Relaxed crystal structures

CsKAu2Cl6 (I-4m2), relaxed in r2SCAN+rVV10:
{"group": "I-4m2", "cell": {"a": 7.277, "c": 10.693}, "sites": [["Cs", "2c", 0, 0.5, 0.25], ["K", "2d", 0, 0.5, 0.75], ["Au", "2a", 0, 0, 0], ["Au", "2b", 0, 0, 0.5], ["Cl", "8g", 0.228, 0.228, 0], ["Cl", "4e", 0, 0, 0.2833]]}

Cs2Au2BrCl5 (Cmmm), relaxed in r2SCAN+rVV10:
{"group": "Cmmm", "cell": {"a": 10.567, "b": 10.471, "c": 10.815}, "sites": [["Cs", "8m", 0.25, 0.25, 0.2548], ["Au", "2a", 0, 0, 0], ["Au", "2b", 0.5, 0, 0], ["Au", "2c", 0.5, 0, 0.5], ["Au", "2d", 0, 0, 0.5], ["Br", "4g", 0.2366, 0, 0], ["Cl", "4i", 0, 0.2223, 0], ["Cl", "4h", 0.2783, 0, 0.5], ["Cl", "4j", 0, 0.276, 0.5], ["Cl", "4k", 0, 0, 0.2871], ["Cl", "4l", 0, 0.5, 0.2149]]}

Cs2Au2ICl5 (Cmmm), relaxed in r2SCAN+rVV10:
{"group": "Cmmm", "cell": {"a": 10.958, "b": 10.55, "c": 10.884}, "sites": [["Cs", "8m", 0.25, 0.25, 0.2649], ["Au", "2a", 0, 0, 0], ["Au", "2b", 0.5, 0, 0], ["Au", "2c", 0.5, 0, 0.5], ["Au", "2d", 0, 0, 0.5], ["I", "4g", 0.2468, 0, 0], ["Cl", "4i", 0, 0.2201, 0], ["Cl", "4h", 0.2858, 0, 0.5], ["Cl", "4j", 0, 0.2766, 0.5], ["Cl", "4k", 0, 0, 0.2894], ["Cl", "4l", 0, 0.5, 0.2155]]}

Cs2Au2ICl5 (Pmm2), relaxed in r2SCAN+rVV10:
{"group": "Pmm2", "cell": {"a": 7.579, "b": 10.866, "c": 7.582}, "sites": [["Cs", "2g", 0, 0.2586, 0.505], ["Cs", "2h", 0.5, 0.2633, 0.9726], ["Au", "1a", 0, 0, 0.9689], ["Au", "1c", 0.5, 0, 0.5049], ["Au", "1d", 0.5, 0.5, 0.4843], ["Au", "1b", 0, 0.5, -0.0131], ["I", "2e", 0.2395, 0, 0.2182], ["Cl", "2e", 0.225, 0, 0.7477], ["Cl", "2f", 0.2808, 0.5, 0.2664], ["Cl", "2f", 0.2808, 0.5, 0.7035], ["Cl", "2g", 0, 0.2892, 0.9879], ["Cl", "2h", 0.5, 0.2151, 0.5034]]}

Cs2Au2ICl5 (Pmm2), relaxed in r2SCAN:
{"group": "Pmm2", "cell": {"a": 7.698, "b": 11.077, "c": 7.702}, "sites": [["Cs", "2g", 0, 0.2572, 0.505], ["Cs", "2h", 0.5, 0.2625, 0.9678], ["Au", "1a", 0, 0, 0.9687], ["Au", "1c", 0.5, 0, 0.5021], ["Au", "1d", 0.5, 0.5, 0.4802], ["Au", "1b", 0, 0.5, 0.9827], ["I", "2e", 0.2373, 0, 0.2141], ["Cl", "2e", 0.221, 0, 0.7503], ["Cl", "2f", 0.2851, 0.5, 0.2661], ["Cl", "2f", 0.2848, 0.5, 0.6955], ["Cl", "2g", 0, 0.2933, 0.9831], ["Cl", "2h", 0.5, 0.2103, 0.5031]]}
